Relaxed structures: amorphous SiO2/HfO2 with an oxide layer of 75% La and 25% Sc

Each slab has the added oxide between SiO2 below and HfO2 above. Learned potentials melted, quenched and relaxed it. DFT then relaxed only its middle, for up to 12 steps.

A slab (Hf24La6O108Sc2Si24), relaxed in r2SCAN:
164
Lattice="10.5 0 0 0 10.5 0 0 0 29" pbc="T T F"
O 3.771 7.743 5.206
O 9.585 5.311 5.309
O 9.465 2.635 5.432
O 9.933 0.17 5.484
O 1.26 6.575 5.483
O 5.697 9.625 5.486
O 1.648 9.165 5.584
O 7.476 1.032 5.847
Si 2.315 7.725 5.902
O 9.752 8.157 5.862
Si 10.224 6.617 6.048
O 6.062 6.858 5.977
Si 5.131 8.196 5.993
Si 9.016 1.282 6.2
O 4.958 1.707 6.183
Si 9.757 3.975 6.238
Si 0.182 9.459 6.2
Si 6.038 0.501 6.309
O 5.662 4.224 6.551
O 0.708 3.971 6.955
Si 4.71 3.021 7.121
O 3.136 3.356 7.149
Si 5.891 5.716 7.151
O 8.655 4.036 7.426
O 2.402 7.455 7.512
O 9.818 6.382 7.619
O 4.741 8.423 7.564
O 9.345 1.273 7.821
O 0.458 9.829 7.776
O 6.136 0.165 7.869
Si 1.774 3.389 8.02
O 4.539 5.926 8.043
O 7.151 5.95 8.14
Si 8.667 5.42 8.26
Si 3.788 7.325 8.319
O 1.317 1.88 8.451
Si 0.189 0.711 8.61
O 5.104 2.772 8.665
O 1.769 4.494 9.167
Si 6.238 10.482 9.44
O 9.07 5.06 9.786
O 6.715 8.943 9.76
O 3.725 7.532 9.934
O 4.851 0.576 10.077
Si 4.589 2.222 10.123
O 10.43 0.53 10.178
O 7.389 0.847 10.233
O 3.145 2.628 10.651
O 8.928 7.446 10.691
Sc 1.837 4.168 10.999
Si 7.581 8.292 10.977
Si 9.351 5.905 11.139
O 5.597 2.876 11.241
Si 3.28 7.214 11.452
Si 0.01 1.211 11.635
O 2.028 8.235 11.746
Si 7.709 0.562 11.793
O 0.294 5.606 11.775
O 2.927 5.692 11.803
O 6.54 7.348 11.754
O 0.776 2.583 11.93
O 8.018 9.494 11.981
O 9.009 1.435 12.219
O 8.265 5.51 12.271
O 0.702 0.041 12.55
O 6.53 0.999 12.82
Si 5.841 2.486 12.771
O 4.272 7.569 12.766
Si 1.859 9.422 12.832
O 7.121 3.406 13.238
Si 5.812 7.173 13.161
O 3.179 10.274 13.165
Si 7.554 4.95 13.574
O 6.053 5.648 13.73
O 4.613 2.596 13.793
La 2.18 1.958 13.884
La 1.58 6.121 14.062
O 1.335 8.712 14.2
O 6.328 8.094 14.367
O 2.734 4.124 14.688
O 8.543 4.9 14.829
O 8.714 10.459 14.757
La 8.533 2.315 14.924
O 0.144 1.602 15.059
La 4.016 9.274 15.188
Sc 0.118 9.998 15.335
O 3.149 7.071 15.556
Hf 4.491 3.724 15.666
Hf 7.624 9.103 15.655
O 6.009 10.284 15.687
O 2.416 0.493 15.793
O 6.237 2.958 15.848
O 9.537 8.283 15.869
O 0.985 5.576 16.289
La 9.444 6.319 17.103
O 4.486 5.123 17.194
O 3.854 2.576 17.295
Hf 2.561 6.297 17.292
O 7.208 7.853 17.416
La 6.073 1.203 17.451
O 0.55 10.253 17.52
O 8.124 10.278 17.471
O 8.217 2.509 17.583
O 4.121 10.321 17.617
Hf 2.4 0.916 17.744
O 7.453 5.171 17.699
O 0.769 2.318 17.815
Hf 5.893 6.373 18.142
O 4.092 7.552 18.146
Hf 9.571 1.126 18.175
O 1.245 7.447 18.247
O 2.466 4.862 18.933
O 9.693 4.788 19.006
Hf 4.224 3.685 19.14
Hf 7.798 3.819 19.125
Hf 0.815 3.697 19.245
Hf 0.561 9.001 19.215
Hf 7.755 8.998 19.164
Hf 4.391 9.185 19.243
O 2.406 9.905 19.402
O 6.115 10.178 19.383
O 5.979 2.508 19.52
O 5.764 4.992 19.571
O 9.386 7.687 19.561
O 9.44 10.243 19.63
O 2.626 2.31 19.661
O 6.093 7.664 19.732
O 9.503 2.393 19.761
O 0.741 3.509 21.313
O 4.247 3.508 21.306
O 7.745 3.509 21.309
O 0.746 8.759 21.323
O 4.248 8.76 21.323
O 7.75 8.763 21.324
O 0.746 0.982 21.51
O 4.246 0.98 21.509
O 7.746 0.981 21.517
O 0.748 6.234 21.511
O 4.247 6.234 21.506
O 7.747 6.236 21.511
Hf 2.496 2.098 21.793
Hf 5.996 2.096 21.795
Hf 9.495 2.099 21.799
Hf 2.498 7.351 21.804
Hf 5.997 7.351 21.803
Hf 9.498 7.352 21.805
Hf 0.746 4.762 22.897
Hf 4.246 4.761 22.891
Hf 7.744 4.761 22.895
Hf 0.746 10.016 22.905
Hf 4.245 10.015 22.906
Hf 7.746 10.013 22.91
O 2.496 0.665 23.327
O 5.993 0.662 23.331
O 9.497 0.664 23.331
O 2.497 3.469 23.262
O 5.995 3.467 23.264
O 9.492 3.469 23.27
O 2.498 5.909 23.324
O 5.994 5.908 23.324
O 9.496 5.909 23.325
O 2.496 8.721 23.277
O 5.998 8.719 23.279
O 9.499 8.721 23.28

A slab (Hf24La6O108Sc2Si24), relaxed in r2SCAN:
164
Lattice="10.5 0 0 0 10.5 0 0 0 29" pbc="T T F"
O 0.125 0.099 5.038
O 0.422 7.996 5.096
O 2.744 9.601 5.245
O 8.546 9.056 5.342
O 8.246 1.367 5.463
Si 1.164 9.407 5.504
O 7.656 3.997 5.647
O 8.871 6.288 5.605
Si 9.131 0.048 5.745
Si 9.46 7.758 5.826
O 4.395 0.877 6.195
O 6.388 6.367 6.182
O 4.925 8.612 6.26
Si 7.702 5.45 6.381
Si 3.871 9.848 6.43
Si 7.792 2.586 6.452
O 3.899 6.18 6.902
Si 5.206 7.167 6.943
O 3.931 3.467 7.006
O 6.352 2.299 7.106
O 1.158 9.436 7.116
Si 4.771 2.083 7.238
O 9.299 10.493 7.374
O 9.624 7.905 7.461
O 8.867 2.793 7.663
Si 3.706 4.853 7.838
Si 10.282 9.322 7.922
O 7.91 5.144 7.987
O 3.472 9.816 8.018
O 2.251 5.004 8.537
O 5.641 7.363 8.508
O 4.45 1.598 8.751
Si 8.786 3.986 8.774
O 4.83 4.917 9.023
O 10.299 4.44 9.079
Si 3.687 0.268 9.309
O 10.475 9.394 9.493
Si 1.054 5.281 9.607
Si 5.348 6.292 9.724
O 0.613 6.84 9.691
O 2.422 0.8 10.14
O 8.005 3.745 10.127
Si 0.617 8.269 10.438
O 4.486 9.747 10.359
O 4.106 6.989 10.496
O 8.449 1.225 10.744
O 2.144 8.639 10.698
O 6.33 5.753 10.919
Si 3.692 8.438 11.022
O 1.436 4.886 11.134
Si 8.067 2.652 11.317
O 6.83 8.158 11.553
Si 2.272 1.354 11.678
La 6.847 10.461 11.676
O 0.724 1.781 11.828
O 10.255 8.359 11.793
O 3.27 2.562 11.941
O 6.629 2.557 12.012
Si 7.042 6.694 12.095
O 8.649 6.355 12.291
O 9.124 3.169 12.454
O 3.866 8.474 12.633
La 4.908 3.826 12.737
Si 1.538 5.12 12.742
O 2.412 0.152 12.803
Si 9.807 7.293 12.912
Si 0 2.553 13.012
O 4.963 0.388 13.097
O 3.038 5.408 13.214
O 0.67 6.444 13.246
Si 3.716 9.927 13.429
O 0.849 3.86 13.513
O 6.395 6.371 13.563
O 7.7 0.004 13.852
O 9.336 8.022 14.275
O 10.237 1.699 14.372
O 5.441 2.954 14.922
O 3.85 9.482 14.968
La 3.356 6.999 15.094
La 5.914 0.434 15.243
Sc 7.566 6.825 15.195
O 9.193 5.658 15.252
La 9.345 10.187 15.331
La 9.253 3.498 15.74
O 4.391 5.189 15.921
Sc 0.132 6.875 15.888
O 1.588 5.572 15.984
O 1.239 8.56 15.958
O 7.226 8.672 16.022
Si 5.527 4.092 16.051
O 6.942 4.971 16.102
O 7.771 1.687 16.19
O 0.466 3.374 17.633
O 5.704 3.42 17.579
O 5.879 0.046 17.727
O 0.522 0.178 17.669
O 3.122 7.146 17.717
O 8.427 6.948 17.775
O 3.053 0.081 17.859
O 2.997 3.429 17.889
O 0.572 6.969 17.873
O 5.892 6.994 17.854
Hf 1.774 8.845 17.922
O 8.413 10.396 17.906
O 8.295 3.567 18.016
Hf 1.833 5.21 17.981
Hf 7.173 1.685 18.15
Hf 7.064 8.734 18.086
Hf 1.785 1.748 18.234
Hf 7.078 5.336 18.233
Hf 4.464 0.005 19.336
Hf 4.412 7.055 19.311
Hf 4.415 3.489 19.356
Hf 9.766 3.507 19.414
Hf 9.726 7.012 19.394
Hf 9.766 10.493 19.382
O 5.598 1.802 19.535
O 0.392 5.183 19.51
O 0.385 8.807 19.471
O 5.59 8.799 19.545
O 5.596 5.171 19.566
O 0.406 1.772 19.69
O 3.092 5.312 19.718
O 8.376 1.713 19.809
O 3.074 1.755 19.841
O 8.353 8.681 19.808
O 3.082 8.76 19.765
O 8.364 5.326 19.855
O 4.237 0.008 21.48
O 9.489 0.009 21.492
O 4.237 3.515 21.485
O 9.488 3.511 21.493
O 4.236 7.008 21.482
O 9.489 7.006 21.492
O 1.71 0.008 21.678
O 6.961 0.009 21.682
O 1.707 3.511 21.673
O 6.962 3.51 21.683
O 1.706 7.005 21.679
O 6.961 7.009 21.685
Hf 2.826 1.76 21.96
Hf 8.079 1.759 21.973
Hf 2.827 5.259 21.965
Hf 8.079 5.261 21.976
Hf 2.824 8.757 21.962
Hf 8.077 8.759 21.974
Hf 0.244 0.007 23.073
Hf 5.487 0.008 23.067
Hf 0.245 3.508 23.074
Hf 5.491 3.509 23.07
Hf 0.242 7.006 23.077
Hf 5.486 7.008 23.071
O 4.194 1.76 23.434
O 9.448 1.759 23.447
O 4.192 5.268 23.444
O 4.194 8.76 23.435
O 9.45 8.76 23.446
O 1.391 1.761 23.489
O 6.635 1.759 23.494
O 1.391 5.254 23.497
O 6.634 5.257 23.498
O 9.446 5.265 23.453
O 1.392 8.756 23.495
O 6.635 8.759 23.498

A slab (Hf24La6O108Sc2Si24), relaxed in r2SCAN:
164
Lattice="10.5 0 0 0 10.5 0 0 0 29" pbc="T T F"
O 7.008 1.477 5.113
O 7.602 4.289 5.146
O 7.91 9.407 5.199
O 3.692 1.853 5.313
O 3.615 4.779 5.414
O 8.846 6.849 5.372
O 2.352 7.379 5.489
O 5.194 10.15 5.517
O 0.074 8.82 5.722
O 2.514 9.981 5.815
Si 6.789 10.482 5.758
Si 7.038 2.917 5.883
Si 9.007 8.393 5.924
Si 7.943 5.652 6.019
Si 3.836 0.393 6.067
Si 3.943 3.288 6.068
Si 2.973 6.073 6.236
Si 1.629 8.667 6.21
O 6.534 6.389 6.331
O 5.534 3.272 6.424
O 8.116 2.613 7.049
O 1.665 5.462 6.987
O 4.109 6.675 7.242
O 2.869 3.189 7.298
O 8.678 5.124 7.383
O 6.96 10.434 7.378
O 8.649 8.45 7.523
O 0.127 3.354 7.601
O 3.984 0.674 7.673
Si 5.672 6.67 7.662
Si 1.584 4.051 7.766
O 1.655 8.47 7.836
Si 9.042 3.619 7.897
Si 7.398 9.168 8.299
O 6.181 8.06 8.358
O 5.913 5.393 8.63
Si 3.891 0.35 9.258
O 8.901 3.304 9.437
O 1.745 4.396 9.404
Si 2.092 8.414 9.39
O 3.423 9.325 9.497
O 2.523 6.902 9.76
O 7.734 9.645 9.768
O 5.354 0.615 9.91
O 6.103 3.135 10.068
Si 5.754 4.715 10.053
O 2.906 1.286 10.187
O 4.171 4.843 10.326
Si 2.686 5.412 10.313
O 0.925 8.912 10.411
Si 5.858 1.792 10.913
La 0.012 3.138 11.014
O 6.738 5.536 11.023
Si 7.774 10.043 11.328
O 7.208 1.118 11.606
O 9.3 4.891 11.627
O 9.382 10.203 11.579
Si 0.038 9.063 11.78
Si 3.163 1.333 11.85
O 2.248 5.345 11.875
O 4.676 2.081 12.025
Si 7.8 4.947 12.103
O 9.805 7.644 12.119
O 6.985 9.091 12.317
O 2.004 2.236 12.482
O 3.325 10.381 12.495
O 7.065 3.654 12.769
O 9.694 2.559 13.028
O 4.816 5.673 13.011
O 0.84 9.481 13.088
Si 3.199 5.769 13.169
O 7.885 6.119 13.314
Si 9.317 7.019 13.52
O 2.955 7.318 13.547
Sc 8 1.957 13.708
La 6.062 7.792 13.946
Hf 2.578 9.263 14.047
O 10.312 6.06 14.345
La 5.263 3.832 14.369
O 2.88 4.726 14.395
La 0.736 2.035 14.596
O 8.664 8.04 14.609
O 9.146 0.744 14.847
O 4.5 9.568 14.845
O 6.077 1.372 14.922
O 2.023 0.25 15.31
O 7.603 3.282 15.308
Si 5.547 10.486 15.638
O 5.953 6.03 15.785
O 6.761 9.443 15.804
La 8.551 5.353 15.933
O 1.988 8.251 15.854
Sc 8.732 9.672 15.868
La 1.553 5.994 16.019
O 0.035 3.692 16.216
Hf 6.833 2.266 16.94
O 5.431 3.676 16.989
O 5.29 0.712 17.101
Hf 1.55 9.841 17.063
O 10.08 9.138 17.25
O 0.768 1.198 17.412
O 10.152 6.253 17.353
O 8.459 1.056 17.588
Hf 5.173 5.611 17.552
O 3.224 5.139 17.7
O 8.256 3.765 17.782
Hf 10.195 2.701 17.898
O 7.859 7.606 18.03
O 3.196 10.063 18.094
O 4.958 7.547 18.45
Hf 9.859 7.692 18.644
O 1.397 8.015 18.723
O 0.968 3.741 19.019
Hf 4.645 0.583 19.075
O 6.424 1.93 19.088
O 6.377 5.536 19.218
O 6.37 9.834 19.375
Hf 7.978 0.633 19.506
Hf 2.771 4.104 19.492
Hf 3.186 7.851 19.464
Hf 6.743 7.857 19.527
Hf 7.914 4.364 19.637
O 3.772 2.393 19.827
O 9.021 2.453 19.965
O 9.053 5.941 19.99
O 8.947 9.301 19.958
O 3.548 5.934 20.099
O 4.042 9.447 20.197
O 2.522 0.69 21.676
O 7.771 0.672 21.675
O 2.522 4.183 21.669
O 7.771 4.173 21.67
O 2.521 7.692 21.672
O 7.771 7.676 21.673
O 5.051 0.681 21.868
O 10.301 0.683 21.871
O 5.051 4.18 21.865
O 10.301 4.18 21.871
O 5.051 7.684 21.867
O 10.299 7.685 21.872
Hf 3.936 2.431 22.154
Hf 9.187 2.43 22.157
Hf 3.939 5.932 22.151
Hf 9.189 5.929 22.156
Hf 3.934 9.433 22.158
Hf 9.185 9.432 22.16
Hf 1.271 0.685 23.262
Hf 6.52 0.675 23.259
Hf 1.276 4.183 23.257
Hf 6.524 4.175 23.255
Hf 1.273 7.686 23.259
Hf 6.522 7.676 23.258
O 2.569 2.438 23.631
O 7.816 2.424 23.628
O 2.572 5.936 23.623
O 7.821 5.92 23.628
O 2.567 9.437 23.633
O 7.816 9.421 23.634
O 0.126 2.435 23.687
O 5.375 2.429 23.682
O 0.131 5.935 23.682
O 5.378 5.929 23.679
O 0.124 9.437 23.688
O 5.374 9.428 23.686

A slab (Hf24La6O108Sc2Si24), relaxed in r2SCAN:
164
Lattice="10.5 0 0 0 10.5 0 0 0 29" pbc="T T F"
O 9.705 2.914 5.139
O 0.666 5.363 5.057
O 2.442 7.147 5.427
O 4.953 0.424 5.498
O 10.183 0.298 5.566
O 7.594 1.298 5.577
O 0.193 8.203 5.664
O 2.316 9.972 5.664
Si 9.18 1.547 5.916
Si 10.303 4.247 5.873
O 4.221 5.457 5.905
Si 0.956 6.766 5.881
O 5.508 2.968 6.033
O 4.506 8.368 6.126
Si 0.749 9.684 6.129
Si 6.073 1.426 6.18
O 6.653 5.391 6.171
Si 3.874 9.891 6.201
O 9.153 5.271 6.332
Si 3.725 6.947 6.363
Si 5.353 4.503 6.55
O 0.578 3.699 7.194
Si 7.882 5.614 7.176
O 9.308 1.839 7.514
O 0.909 6.389 7.48
O 6.154 0.969 7.746
O 7.91 7.113 7.827
O 0.769 9.697 7.763
O 3.804 10.355 7.765
O 3.369 6.848 7.959
O 5.13 4.514 8.171
Si 10.492 2.656 8.29
O 7.689 4.542 8.397
Si 4.909 0.551 8.714
O 1.204 1.643 8.668
Si 2.011 6.292 8.665
O 4.22 2.09 8.999
Si 0.931 0.083 9.13
O 2.673 4.732 9.104
Si 6.298 4.762 9.332
Si 7.706 7.37 9.478
O 9.846 3.297 9.597
O 6.928 8.771 9.621
Si 3.796 3.542 9.655
O 9.927 10.454 9.784
O 1.39 7.011 9.917
O 6.573 6.245 9.952
O 2.049 10.171 10.193
O 5.112 10.437 10.181
O 5.267 4.099 10.427
O 8.888 7.361 10.599
Si 6.446 9.701 10.864
O 2.971 3.078 10.991
O 7.582 0.322 11.098
Si 9.222 0.227 11.209
Si 9.672 3.228 11.215
Si 1.874 7.013 11.464
O 3.173 7.94 11.591
Sc 3.366 9.872 11.619
O 9.746 1.657 11.744
O 8.371 3.951 11.745
O 0.523 3.957 11.762
O 2.578 5.584 11.815
Si 2.099 4.025 11.96
Si 9.47 7.797 12.128
O 5.761 9.031 12.137
O 9.473 9.451 12.184
O 0.542 7.356 12.27
La 5.061 6.593 12.546
O 8.684 7.194 13.374
O 2.799 10.019 13.437
O 2.534 3.652 13.459
La 8.114 4.143 14.122
O 6.288 5.631 14.141
O 3.89 6.717 14.407
O 1.451 1.463 14.475
Si 1.613 3.102 14.659
O 0.089 3.581 14.705
Si 2.608 0.293 14.849
O 7.897 1.881 14.761
La 6.507 0.032 15.099
O 4.062 1.005 15.117
O 6.306 8.05 15.586
Hf 5.166 6.321 15.763
La 8.502 7.443 15.8
La 9.872 1.545 15.899
O 2.458 3.299 16.01
O 8.59 5.197 16.137
O 1.924 10.098 16.14
O 8.638 9.978 16.278
O 5.253 4.307 16.351
Sc 4.331 2.459 16.57
O 5.967 0.941 17.057
O 3.992 6.253 17.675
La 1.803 4.851 17.802
O 10.214 3.374 17.903
O 6.962 6.247 17.918
O 10.367 6.157 17.902
O 0.053 0.766 18.028
O 3.492 0.946 18.019
O 0.076 8.74 18.095
O 3.605 8.902 18.131
O 7.067 3.591 18.199
Hf 8.746 4.901 18.199
O 3.78 3.505 18.273
O 7.016 9.057 18.26
Hf 1.824 10.072 18.264
Hf 8.918 9.918 18.363
Hf 5.396 4.843 18.459
Hf 5.194 10.155 18.46
O 8.543 1.06 19.451
Hf 0.008 2.244 19.589
O 1.901 6.344 19.613
Hf 0.094 7.357 19.605
Hf 3.587 7.462 19.586
Hf 7.023 7.483 19.644
Hf 3.421 2.169 19.724
Hf 7.026 2.347 19.745
O 1.738 0.995 19.811
O 5.355 1.099 19.82
O 8.729 6.289 19.782
O 5.303 6.322 19.913
O 1.702 3.498 19.989
O 1.816 8.83 20.036
O 8.83 3.555 20.123
O 8.854 8.8 20.088
O 5.275 8.852 20.127
O 5.352 3.631 20.177
O 0.044 2.427 21.777
O 3.547 2.424 21.773
O 7.046 2.428 21.772
O 0.053 7.677 21.759
O 3.547 7.676 21.77
O 7.046 7.678 21.763
O 0.052 4.952 21.961
O 3.55 4.952 21.962
O 7.05 4.955 21.96
O 0.051 10.207 21.956
O 3.552 10.203 21.969
O 7.048 10.206 21.963
Hf 1.799 9.089 22.248
Hf 8.8 9.093 22.242
Hf 1.801 3.837 22.256
Hf 5.3 3.838 22.251
Hf 8.799 3.84 22.257
Hf 5.3 9.09 22.253
Hf 0.053 6.429 23.345
Hf 7.051 6.428 23.348
Hf 0.049 1.172 23.357
Hf 3.551 1.175 23.358
Hf 7.05 1.177 23.356
Hf 3.551 6.423 23.353
O 1.799 2.469 23.732
O 5.298 2.469 23.727
O 8.793 2.473 23.734
O 1.794 7.721 23.723
O 5.303 7.718 23.725
O 8.801 7.723 23.713
O 1.796 0.026 23.776
O 5.303 0.027 23.784
O 8.802 0.028 23.773
O 1.802 5.278 23.778
O 5.301 5.277 23.776
O 8.802 5.283 23.776

A slab (Hf24La6O108Sc2Si24), relaxed in r2SCAN:
164
Lattice="10.5 0 0 0 10.5 0 0 0 30" pbc="T T F"
O 9.567 7.525 5.392
O 6.724 8.22 5.37
O 1.742 6.793 5.848
O 4.538 7.1 5.891
Si 8.147 7.855 6.16
Si 5.357 8.448 6.309
Si 0.199 6.823 6.37
O 7.968 3.675 6.54
O 10.166 5.298 6.62
Si 3.17 6.574 6.62
O 4.016 9.436 6.651
O 6.979 1.038 6.833
O 5.403 3.307 6.82
O 3.407 5.007 6.871
O 8.493 9.266 6.942
O 7.877 6.436 7.004
Si 6.842 2.643 7.168
Si 8.683 5.002 7.226
O 6.141 8.973 7.666
Si 7.304 10.127 7.653
Si 4.506 4.257 7.787
O 0.11 7.643 7.772
O 3.148 7.397 8.024
Si 3.329 9.028 8.099
O 1.824 9.548 8.349
O 5.345 5.358 8.7
O 6.963 2.756 8.778
O 3.683 3.305 8.798
O 8.854 4.557 8.799
Si 0.592 8.653 8.936
O 7.638 0.006 9.18
O 9.391 1.949 9.426
O 4.172 9.455 9.415
O 10.077 9.801 9.419
Si 8.334 3.191 9.553
Si 9.056 0.41 9.882
Si 5.11 5.92 10.198
O 1.029 7.759 10.178
Si 3.397 3.516 10.402
O 6.558 6.431 10.604
O 4.106 7.138 10.57
O 1.949 4.037 10.768
Si 4.245 8.736 10.856
O 4.503 4.647 11.031
O 7.996 3.318 11.149
O 3.897 2.16 11.189
O 9.07 6.065 11.159
La 0.833 5.982 11.396
O 9.019 0.406 11.484
O 3.005 9.353 11.69
Si 7.659 6.335 11.769
O 5.54 9.015 11.789
Si 7.386 3.521 12.629
Si 4.423 2.185 12.713
O 5.971 2.726 12.838
O 7.008 5.122 12.758
O 7.455 7.59 12.772
Si 2.933 10.208 13.036
Si 9.003 10.388 13.002
O 1.699 0.673 13.14
O 2.638 6.624 13.117
Si 6.454 8.817 13.137
O 9.828 8.968 13.159
O 4.311 0.652 13.322
O 7.411 10.129 13.311
O 3.514 3.177 13.622
O 9.775 6.208 13.637
O 8.358 3.347 13.924
O 9.567 0.984 14.025
La 4.545 5.156 14.047
Si 9.898 7.712 14.162
O 2.989 9.142 14.278
Si 2.463 7.599 14.378
O 5.677 8.569 14.527
La 1.21 2.181 14.665
O 0.892 7.774 14.886
Sc 8.621 5.124 15.011
O 8.772 7.779 15.351
Sc 8.404 1.756 15.573
O 6.625 5.358 15.601
O 3.177 6.782 15.581
La 5.079 0.175 15.819
O 6.339 2.132 15.806
O 10.34 4.867 15.993
O 7.995 10.347 16.047
O 2.966 1.703 16.322
O 4.311 4.328 16.327
O 10.298 2.037 16.445
Si 8.527 8.92 16.526
O 8.259 3.501 16.912
La 5.178 7.081 16.941
Hf 6.291 3.821 16.996
La 1.062 6.552 17.138
O 9.989 8.836 17.283
O 4.161 9.131 17.269
O 7.316 8.376 17.469
Hf 3.297 3.116 17.595
Hf 10.161 3.582 17.754
O 1.627 4.218 17.804
O 5.204 2.656 18.299
O 5.848 5.354 18.467
O 9.502 5.379 18.542
O 3.043 6.928 18.531
O 8.735 0.137 18.876
O 5.469 0.064 18.962
O 1.828 10.139 19.038
Hf 10.37 9.337 19.201
Hf 3.74 9.185 19.262
Hf 7.13 9.334 19.325
O 0.572 7.479 19.502
O 5.604 7.963 19.533
O 10.458 2.372 19.551
O 3.148 2.454 19.616
O 8.699 8.21 19.967
Hf 5.271 1.672 20.105
O 7.122 2.503 20.184
Hf 5.533 6.099 20.272
Hf 9.241 6.266 20.262
Hf 1.824 1.211 20.373
Hf 8.766 1.475 20.422
Hf 2.209 6.505 20.394
O 3.68 0.254 20.816
O 3.788 5.232 20.828
O 7.355 5.53 20.836
O 3.281 8.062 20.828
O 0.069 0.086 20.888
O 0.397 5.368 20.939
O 7.251 0.016 20.951
O 1.977 1.296 22.524
O 5.489 1.297 22.521
O 8.982 1.303 22.521
O 1.986 6.546 22.516
O 5.481 6.548 22.519
O 8.981 6.551 22.516
O 1.983 4.016 22.712
O 5.482 4.019 22.709
O 8.982 4.024 22.716
O 1.98 9.269 22.713
O 5.481 9.27 22.718
O 8.981 9.274 22.712
Hf 0.233 5.135 22.999
Hf 3.732 5.135 22.999
Hf 7.231 5.137 22.999
Hf 0.231 10.389 23.005
Hf 3.731 10.383 23.004
Hf 7.231 10.389 23.006
Hf 1.981 2.55 24.107
Hf 5.483 2.551 24.103
Hf 8.982 2.55 24.108
Hf 1.98 7.796 24.102
Hf 5.481 7.798 24.105
Hf 8.98 7.801 24.101
O 0.229 1.255 24.482
O 3.734 1.254 24.474
O 7.236 1.256 24.481
O 0.233 3.698 24.53
O 3.732 3.696 24.529
O 7.229 3.699 24.528
O 0.234 6.504 24.47
O 3.732 6.502 24.474
O 7.23 6.505 24.473
O 0.229 8.946 24.529
O 3.728 8.944 24.532
O 7.231 8.947 24.531

A slab (Hf24La6O108Sc2Si24), relaxed in r2SCAN:
164
Lattice="10.5 0 0 0 10.5 0 0 0 30" pbc="T T F"
O 8.241 4.316 5.474
O 5.349 4.508 5.606
O 0.232 5.026 5.593
O 10.277 2.437 5.995
O 2.716 5.594 6.007
O 0.695 7.567 6.063
Si 9.689 3.949 6.179
O 0.072 10.287 6.242
Si 6.854 4.629 6.288
O 8.18 1.117 6.435
Si 1.188 6.043 6.41
O 2.595 9.152 6.422
Si 3.985 4.705 6.532
O 5.634 1.477 6.655
Si 0.996 9.025 6.73
Si 9.772 1.103 6.793
O 3.477 3.138 6.77
O 6.851 6.189 6.798
O 5.046 8.304 7.235
Si 7.044 1.832 7.35
O 6.988 3.467 7.44
Si 4.295 1.884 7.467
Si 3.743 9.258 7.571
Si 5.669 6.847 7.737
O 3.729 0.395 7.785
O 9.613 4.097 7.806
O 4.532 5.652 7.782
O 0.929 5.877 8.021
O 0.747 9.041 8.34
O 9.845 1.242 8.445
O 7.288 1.22 8.846
Si 10.188 5.199 8.845
O 4.702 2.615 8.852
O 3.22 8.6 8.964
O 8.946 6.193 9.129
O 6.398 7.083 9.162
Si 8.745 1.272 9.648
Si 1.715 8.627 9.596
Si 7.582 6.38 10.038
O 0.272 4.556 10.145
O 2.481 3.036 10.195
Si 4.028 2.457 10.339
O 1.713 7.166 10.351
O 8.774 2.639 10.509
O 6.773 5.045 10.535
O 9.268 0.073 10.693
O 4.213 6.017 10.731
O 1.299 9.65 10.79
O 3.979 1.005 10.957
Si 1.368 3.801 11.033
O 4.813 3.492 11.311
Si 5.37 4.994 11.341
Si 2.776 6.416 11.337
O 7.995 7.255 11.305
Si 10.475 10.002 11.686
O 6.774 0.15 11.855
O 2.015 5.064 11.854
O 0.44 2.901 11.985
Si 9.284 3.088 12.005
Sc 7.708 8.927 12.347
O 9.825 8.721 12.441
O 9.032 4.59 12.474
O 2.936 7.4 12.636
La 4.415 10.341 12.827
O 0.394 0.51 12.859
O 5.53 5.414 12.889
O 8.536 2.042 12.995
Si 7.273 1.041 13.15
La 10.072 6.41 13.163
O 6.248 8.007 13.386
O 5.985 1.769 13.756
Si 5.812 6.575 14.01
O 2.684 0.729 14.106
O 7.77 10.279 14.082
Si 1.1 0.991 14.237
Si 2.83 7.069 14.277
O 1.893 5.732 14.368
O 0.837 2.535 14.71
O 4.349 6.762 14.769
O 6.958 5.923 14.929
O 2.056 8.284 14.959
O 4.968 9.894 15.069
Hf 2.012 3.996 15.382
O 9.68 6.824 15.386
O 0.58 0.146 15.547
La 6.01 3.164 15.673
O 3.757 3.336 15.683
Hf 6.81 9.68 15.917
O 8.58 3.677 15.997
Sc 0.072 8.662 16.205
La 3.083 10.151 16.308
Hf 8.328 5.53 16.425
O 8.789 9.534 16.408
O 6.679 0.974 16.889
La 9.362 1.375 17.023
O 1.265 4.609 17.02
O 6.294 8.139 17.03
O 6.597 4.838 17.294
O 1.541 8.96 17.553
O 9.265 5.953 18.298
O 4.485 9.952 18.273
O 10.016 3.064 18.639
O 4.372 6.272 18.607
O 4.944 2.857 18.682
O 9.918 10.196 18.72
Hf 0.583 4.906 18.828
Hf 5.432 8.136 18.836
Hf 5.772 0.885 18.964
Hf 5.795 4.811 19.077
O 2.31 1.271 19.364
O 7.705 1.466 19.366
O 1.407 6.715 19.512
O 6.735 6.748 19.622
O 6.739 9.592 19.579
La 1.602 9.624 19.706
O 2.191 4.261 19.834
O 7.452 4.353 20.105
Hf 3.4 2.657 20.154
Hf 8.863 2.875 20.237
Hf 3.157 6.211 20.241
Hf 8.547 6.299 20.206
Hf 8.634 10.028 20.161
O 4.14 8.006 20.548
O 9.429 8.135 20.632
O 4.808 1.209 20.706
O 4.531 4.61 20.738
O 9.907 4.723 20.701
O 9.782 1.112 20.84
O 8.511 2.846 22.363
O 3.262 2.852 22.363
O 3.261 6.347 22.363
O 8.51 6.35 22.363
O 3.26 9.846 22.361
O 8.51 9.848 22.364
O 0.541 2.847 22.559
O 5.79 2.847 22.561
O 0.539 6.343 22.559
O 5.79 6.349 22.558
O 0.537 9.846 22.559
O 5.79 9.848 22.559
Hf 4.678 1.097 22.843
Hf 9.926 1.097 22.845
Hf 4.676 4.598 22.846
Hf 9.926 4.595 22.846
Hf 4.676 8.098 22.845
Hf 9.925 8.094 22.845
Hf 2.014 2.846 23.949
Hf 7.263 2.847 23.95
Hf 2.013 6.344 23.949
Hf 7.262 6.347 23.948
Hf 2.012 9.845 23.946
Hf 7.264 9.847 23.95
O 3.31 1.099 24.314
O 8.56 1.1 24.321
O 3.31 4.6 24.321
O 8.557 4.598 24.318
O 3.311 8.097 24.32
O 8.561 8.097 24.321
O 0.869 1.097 24.372
O 6.118 1.097 24.375
O 0.867 4.595 24.375
O 6.116 4.599 24.373
O 0.869 8.095 24.369
O 6.119 8.1 24.372
